Relaxed structures: amorphous Ge50Si27La23 oxide

A learned potential made each cell by melting and quenching, and DFT then relaxed it at 0 K.

A cell of the glass, with its volume free (Ge17La8O64Si9), relaxed in r2SCAN+rVV10:
98
Lattice="11.2822 0 0 0 11.2822 0 0 0 11.2822" pbc="T T T"
O 10.14 7.784 0.129
Ge 8.631 8.565 0.132
O 7.298 4.93 0.806
Ge 6.394 6.537 0.902
Ge 4.53 10.843 0.925
O 3.156 4.431 0.992
O 2.864 10.067 0.995
O 4.253 1.243 1.137
O 10.138 4.504 1.107
O 1.985 6.672 1.21
O 8.378 9.719 1.383
Ge 8.552 4.245 1.807
O 0.394 9.527 1.933
O 8.184 2.547 2.135
Si 2.712 5.56 2.121
O 1.016 0.831 2.174
La 2.712 2.483 2.156
O 5.4 10.099 2.178
La 9.937 11.188 2.239
O 6.748 7.347 2.322
Ge 1.769 10.523 2.323
O 4.093 6.209 2.805
O 1.991 4.696 3.313
O 7.845 0.32 3.392
O 8.438 4.951 3.394
La 6.977 9.317 3.477
Si 7.776 1.892 3.614
O 10.267 6.815 3.81
O 9.711 9.603 3.918
O 2.464 10.557 3.976
O 6.377 2.444 4.219
O 1.211 8.127 4.235
O 3.505 2.282 4.35
O 9.116 2.272 4.503
Si 9.407 5.649 4.471
Ge 4.384 6.689 4.46
Ge 10.762 8.365 4.462
O 4.068 8.429 4.63
O 6.098 6.779 4.83
Ge 2.486 9.078 4.945
Ge 4.967 1.869 5.134
O 10.394 4.487 5.102
Si 10.023 2.982 5.611
O 8.459 6.301 5.632
O 5.376 0.235 5.701
O 0.203 2.223 5.735
O 3.626 5.755 5.682
La 2.006 4.281 5.76
O 7.251 9.638 5.971
Si 6.88 6.111 6.075
O 10.541 8.314 6.246
O 0.533 10.671 6.183
O 6.567 4.539 6.258
O 7.777 0.947 6.549
Si 6.683 11.011 6.562
O 4.72 2.788 6.65
O 2.134 8.672 6.691
Ge 0.767 0.954 6.877
O 2.465 1.261 7.114
O 9.358 3.075 7.079
O 0.732 5.404 7.317
Si 5.712 3.783 7.426
Ge 0.238 9.309 7.44
O 6.723 6.856 7.487
La 8.449 8.347 7.637
Ge 8.229 2.007 7.869
O 10.01 10.275 7.957
O 4.177 9.902 8.187
O 6.482 10.776 8.19
O 6.879 3.009 8.323
O 11.215 1.425 8.378
O 9.241 6.215 8.401
Ge 2.767 8.952 8.378
Ge 10.987 6.133 8.486
O 5.131 4.744 8.551
Ge 3.051 1.837 8.704
O 2.668 3.498 8.708
O 0.024 7.895 8.673
O 1.372 10.001 8.745
O 4.633 1.161 8.961
Si 5.111 10.891 9.076
O 8.598 1.144 9.334
La 7.364 5.269 9.538
O 2.81 7.624 9.458
Ge 9.497 10.946 9.481
O 8.49 9.586 9.92
O 9.164 3.893 10.008
La 3.286 5.335 10.05
O 2.183 1.08 10.1
Ge 0.479 1.389 10.063
O 0.156 5.376 10.102
O 5.205 10.411 10.605
O 10.723 0.062 10.729
Si 10.507 4.183 10.805
O 7.414 7.394 10.904
O 0.197 2.843 10.965
O 5.198 6.085 11.048
La 1.013 8.249 11.252

A cell of the glass, with its volume free (Ge17La8O64Si9), relaxed in r2SCAN+rVV10:
98
Lattice="11.1989 0 0 0 11.1989 0 0 0 11.1989" pbc="T T T"
O 0.96 6.221 0.021
O 1.092 9.043 0.194
Ge 0.007 7.588 0.431
Si 10.765 1.96 0.497
O 0.389 0.509 0.656
Ge 6.199 9.189 0.652
O 9.496 9.892 0.678
La 2.173 4.379 0.897
O 5.755 5.349 0.892
O 0.4 3.084 1.246
O 3.37 6.599 1.178
O 9.364 1.513 1.251
O 6.935 3.254 1.428
O 5.898 7.781 1.569
O 6.702 10.511 1.652
O 10.928 7.821 2.121
Ge 8.16 2.367 2.241
Si 4.509 7.175 2.175
Ge 5.784 4.382 2.356
O 4.111 3.604 2.49
La 10.532 10.621 2.677
O 3.808 8.416 3.015
O 1.551 10.117 3.015
O 7.292 1.203 3.247
O 5.068 6.028 3.191
O 9.286 3.265 3.268
Ge 6.997 10.517 3.411
O 1.795 4.418 3.573
Si 11.185 7.549 3.688
Si 2.503 9.059 3.728
O 6.471 4.071 3.945
O 7.165 8.725 3.857
O 10.786 6.033 4.03
Ge 3.331 3.648 4.108
O 1.517 7.799 4.169
O 10.169 8.655 4.285
O 8.614 10.505 4.299
O 11.105 1.114 4.41
O 5.528 10.923 4.367
Ge 9.999 2.459 4.659
O 3.25 2.081 4.785
Ge 0.658 4.949 4.821
Si 8.554 8.813 4.784
O 3.128 9.828 5.06
La 6.311 2.142 5.226
O 8.409 7.074 5.193
O 3.896 4.797 5.312
La 6.136 6.084 5.374
O 11.001 3.637 5.512
Si 4.677 10.155 5.55
O 8.687 1.982 5.669
La 1.709 0.757 6.055
O 5.424 8.912 6.188
O 1.45 5.677 6.256
O 8.684 9.033 6.475
O 4.285 0.202 6.592
O 6.803 4.105 6.625
Si 8.801 7.367 6.774
O 0.098 10.244 6.892
O 6.815 0.56 7.004
Ge 3.214 5.291 6.995
O 4.541 6.41 7.139
O 10.283 6.81 7.067
La 9.139 0.555 7.43
O 3.143 3.549 7.468
O 0.3 1.882 7.589
O 7.565 6.912 7.668
Ge 0.513 6.154 7.937
Ge 5.352 0.784 7.959
Ge 7.104 3.482 8.22
O 5.479 2.542 8.375
La 5.86 8.293 8.368
Ge 0.037 9.451 8.415
O 8.377 2.391 8.491
O 2.252 5.883 8.49
O 10.981 4.664 8.571
O 0.705 7.846 8.751
O 3.38 9.351 8.797
O 3.599 1.092 8.885
Ge 0.311 3.01 8.909
Ge 3.513 2.893 9.057
O 9.535 9.604 9.113
O 5.632 10.858 9.287
O 0.8 10.69 9.425
O 6.989 4.586 9.572
O 1.864 3.049 9.838
O 5.041 6.65 9.837
Ge 3.934 10.592 9.902
O 10.483 2.268 10.14
La 2.875 7.499 10.192
O 4.166 3.96 10.346
Ge 5.575 5.106 10.406
O 7.385 8.897 10.527
Si 9.028 9.064 10.617
O 9.716 7.568 10.736
O 4.662 9.325 11.035
Si 1.239 10.639 10.975
O 2.775 11.113 11.134

A cell of the glass, with its volume free (Ge17La8O66Si10), relaxed in r2SCAN+rVV10:
101
Lattice="11.1258 0 0 0 11.1258 0 0 0 11.1258" pbc="T T T"
O 2.776 0.296 0.045
O 0.501 9.744 0.001
O 7.18 1.636 0.176
O 4.585 6.921 0.272
Si 4.448 5.233 0.389
O 10.986 4.247 0.487
O 4.392 2.585 0.729
Si 3.906 10.428 0.656
Ge 7.619 5.187 0.818
O 9.525 0.129 0.892
O 5.223 0.061 1.143
O 5.909 5.001 1.177
Ge 7.979 10.351 1.222
Ge 5.788 1.719 1.343
O 3.219 4.904 1.343
O 10.307 6.29 1.511
O 7.765 6.824 1.521
O 6.757 9.173 1.536
Ge 10.862 10.11 1.548
O 9.351 8.987 1.607
O 3.389 9.475 1.892
O 8.625 4.3 2.005
Si 10.334 4.448 1.986
Si 9.245 7.379 2.029
O 0.685 0.359 2.238
O 10.467 2.671 2.255
La 5.463 7.744 2.446
O 0.542 8.805 2.53
O 7.47 0.345 2.588
O 6.02 2.661 2.767
La 3.604 3.29 3.022
Si 10.959 1.421 3.141
Ge 2.161 8.956 3.081
O 3.572 1.03 3.249
O 2.967 7.402 3.292
O 10.941 4.803 3.466
O 9.229 7.451 3.625
O 9.78 0.479 3.763
O 4.881 5.636 3.86
Si 8.187 0.573 4.027
O 5.115 9.872 4.279
La 6.878 4.083 4.45
O 0.658 1.924 4.473
O 2.192 4.899 4.531
O 2.353 9.883 4.53
Ge 3.695 11.017 4.508
Ge 3.396 6.26 4.577
O 7.845 1.935 4.814
Si 0.575 5.106 4.837
O 6.978 7.942 4.809
Si 8.478 7.246 5.019
O 7.878 10.477 5.077
O 4.816 3.194 5.257
O 0.394 6.642 5.337
O 8.324 5.708 5.399
Ge 6.444 9.557 5.375
O 3.725 0.603 6.103
Ge 0.113 1.435 6.095
O 0.06 4.18 6.06
O 3.459 6.83 6.168
O 9.377 7.939 6.203
O 0.277 10.83 6.176
Ge 4.818 1.937 6.49
O 6.318 0.998 6.728
O 9.632 1.714 6.714
Si 10.823 7.272 6.67
O 7.381 3.563 6.849
Ge 7.884 1.888 6.853
O 5.893 9.325 7.009
O 1.126 2.174 7.337
O 6.18 6.208 7.282
O 0.685 8.381 7.283
La 3.962 5.239 7.74
Ge 0.243 9.997 7.693
O 4.219 2.869 7.824
Ge 0.465 3.779 7.765
O 10.543 6.219 7.853
Ge 6.022 7.823 7.891
La 8.335 5.304 8.011
O 9.757 10.095 8.457
O 1.759 4.561 8.64
O 8.02 1.526 8.727
O 7.561 7.943 8.747
O 1.555 10.555 8.71
O 10.171 3.762 8.773
O 4.555 7.559 8.822
O 5.132 0.803 9.491
Ge 8.78 9.022 9.47
Ge 6.797 0.767 9.734
La 3.294 2.415 9.868
O 4.382 4.674 10.008
O 2.3 7.351 10.144
Si 3.804 7.833 10.249
O 0.666 1.598 10.277
La 0.311 6.232 10.266
O 9.696 7.828 10.272
O 7.694 10.283 10.343
Ge 1.232 11.098 10.337
O 8.142 4.749 10.378
O 4.21 9.345 10.623
La 9.678 2.459 10.724

A cell of the glass, with its volume free (Ge17La8O64Si9), relaxed in r2SCAN+rVV10:
98
Lattice="11.1459 0 0 0 11.1459 0 0 0 11.1459" pbc="T T T"
O 3.627 0.115 0.113
O 1.03 0.88 0.226
O 10.229 8.034 0.226
O 5.282 2.39 0.447
Ge 4.796 4.091 0.45
O 9.348 5.302 0.515
Ge 1.156 10.309 0.743
La 4.121 8.778 0.949
O 0.837 3.469 1.089
O 9.938 1.787 1.547
La 7.006 0.915 1.703
La 3.204 1.802 1.712
O 10.86 10.112 1.73
Ge 9.896 8.662 1.833
O 5.945 9.991 1.847
O 7.374 3.45 1.978
O 4.15 4.305 2.054
O 8.352 9.392 2.229
O 2.298 10.502 2.156
Si 10.961 2.877 2.256
O 5.857 7.376 2.296
O 10.268 7.345 2.933
O 2.977 8.112 2.885
Ge 6.796 8.727 2.9
O 5.143 1.348 3.098
O 10.069 3.899 3.114
O 0.895 2.129 3.228
Ge 8.339 3.565 3.416
Si 2.317 9.428 3.462
La 5.414 5.541 3.661
O 8.399 1.764 3.798
O 0.845 9.329 4.091
O 7.735 7.54 4.226
O 3.206 2.274 4.273
O 6.129 9.438 4.441
Ge 9.455 7.275 4.504
O 3.211 10.248 4.547
Si 4.811 1.983 4.552
O 7.72 4.69 4.564
Ge 1.608 2.706 4.754
O 1.404 4.429 4.842
O 10.414 0.152 4.949
O 5.525 3.319 4.995
Si 8.988 0.957 5.117
Ge 4.814 10.321 5.155
Si 11.092 9.847 5.337
O 9.819 8.789 5.394
O 10.274 6.063 5.476
O 7.896 11.094 5.615
O 5.015 0.824 5.678
O 4.447 5.899 5.719
O 9.324 2.242 6.119
Ge 0.534 5.264 6.138
O 1.118 1.865 6.181
La 7.56 9.143 6.682
O 5.004 9.457 6.669
O 0.833 9.791 6.668
La 6.745 4.231 6.831
O 1.66 6.327 6.948
O 7.949 6.85 6.913
Ge 10.812 2.377 7.057
Ge 3.617 5.953 7.248
O 11.026 4.095 7.305
O 3.16 4.262 7.756
O 3.373 7.68 7.885
Si 4.436 8.905 8.085
O 9.746 9.369 8.115
O 5.257 5.727 8.234
O 7.955 0.236 8.299
O 10.704 1.178 8.329
Ge 8.561 6.356 8.439
La 0.971 8.438 8.419
O 8.447 4.619 8.455
O 6.661 2.614 8.57
Ge 9.607 10.966 8.687
O 3.545 1.853 8.795
O 5.815 8.412 8.757
O 3.496 10.068 8.75
O 10.18 6.805 9.023
Si 2.981 3.353 9.079
Si 7.005 1.203 9.236
O 5.762 0.198 9.489
O 1.414 3.158 9.479
Ge 4.042 0.394 9.611
Ge 5.733 6.703 9.671
O 7.531 6.808 9.82
O 10.303 2.976 10.369
O 9.915 10.951 10.431
O 3.445 4.041 10.471
O 0.661 5.476 10.535
O 7.838 1.458 10.632
Si 0.55 3.866 10.642
O 4.362 7.212 10.588
La 7.886 3.882 10.675
O 1.65 9.14 10.741
Ge 10.299 6.4 10.797
O 5.96 5.178 10.91
Ge 10.464 1.329 11.063

A cell of the glass, with its volume free (Ge17La8O66Si10), relaxed in r2SCAN+rVV10:
101
Lattice="11.3888 0 0 0 11.3888 0 0 0 11.3888" pbc="T T T"
La 9.254 6.28 0.395
O 1.609 8.037 0.396
Si 7.92 9.252 0.387
O 8.178 10.858 0.369
Ge 3.39 3.324 0.629
Ge 6.809 0.565 0.683
O 10.598 1.897 0.686
O 7.486 2.146 0.703
O 2.455 0.572 0.842
O 6.338 9.094 0.783
O 11.365 6.012 1.102
O 4.58 2.204 1.183
O 6.509 5.576 1.227
Ge 9.132 2.609 1.299
La 11.271 0.017 1.588
O 8.81 8.601 1.578
Ge 4.027 0.513 1.729
Si 0.833 7.213 1.659
O 2.173 3.828 1.792
O 3.897 9.992 1.777
O 5.893 0.032 2.136
O 4.929 7.569 2.114
Ge 5.455 9.374 2.313
O 8.995 3.988 2.442
O 11.278 8.34 2.45
Si 5.608 6.142 2.518
O 9.076 1.203 2.635
O 2.056 6.699 2.625
O 4.413 5.088 2.812
O 9.234 6.664 2.77
Ge 2.675 5.093 2.892
Si 9.688 8.396 3.006
O 9.652 10.169 3.271
O 3.773 1.028 3.432
O 0.801 0.809 3.508
Ge 9.39 5.161 3.661
Si 8.976 0.176 3.848
O 6.564 6.203 3.802
O 6.293 9.128 3.811
O 11.104 5.146 4.041
Ge 2.304 0.534 4.22
O 7.484 11.333 4.473
O 2.406 4.611 4.578
O 9.407 8.093 4.605
O 2.534 10.225 4.589
O 9.828 0.723 5.119
Si 6.628 10.107 5.065
O 8.485 4.917 5.167
Ge 0.801 4.811 5.33
Ge 6.767 5.344 5.343
O 3.996 7.901 5.402
O 5.486 4.166 5.557
O 2.525 1.551 5.728
Ge 3.687 9.544 5.695
O 5.208 10.565 5.756
O 0.219 3.32 6.097
Si 9.124 8.661 6.066
O 7.57 9.289 6.144
O 10.224 9.797 6.377
Si 10.213 0.004 6.502
La 4.858 2.142 6.534
O 1.148 6.003 6.521
La 3.84 5.98 6.577
Ge 1.099 1.949 6.684
O 6.345 6.377 6.689
O 0.333 0.42 6.913
O 6.969 1.705 6.896
O 9.2 7.564 7.222
O 2.863 9.794 7.232
O 9.215 0.418 7.676
O 3.61 3.929 7.878
Si 7.98 1.372 8.079
La 10.95 6.308 8.321
O 1.525 2.244 8.353
O 4.33 0.726 8.525
O 3.602 7.45 8.473
La 7.135 7.678 8.493
Si 2.695 8.768 8.46
O 8.698 2.718 8.668
O 1.112 8.368 8.733
Ge 2.3 3.753 9.018
O 7.192 0.563 9.247
O 5.679 9.476 9.195
O 1.177 4.989 9.279
O 8.701 5.579 9.251
Ge 5.595 11.209 9.318
Ge 8.245 3.962 9.769
O 2.964 9.639 9.83
La 2.183 0.452 9.96
O 6.485 3.902 10.054
O 5.763 6.636 10.172
O 10.653 7.554 10.299
Ge 0.554 8.686 10.444
O 2.664 2.801 10.497
O 8.168 8.346 10.506
O 0.332 10.376 10.74
Ge 5.764 5.141 11.044
O 5.368 0.186 11.06
La 4.261 8.192 11.054
O 9.095 3.931 11.291
O 4.072 4.854 11.385
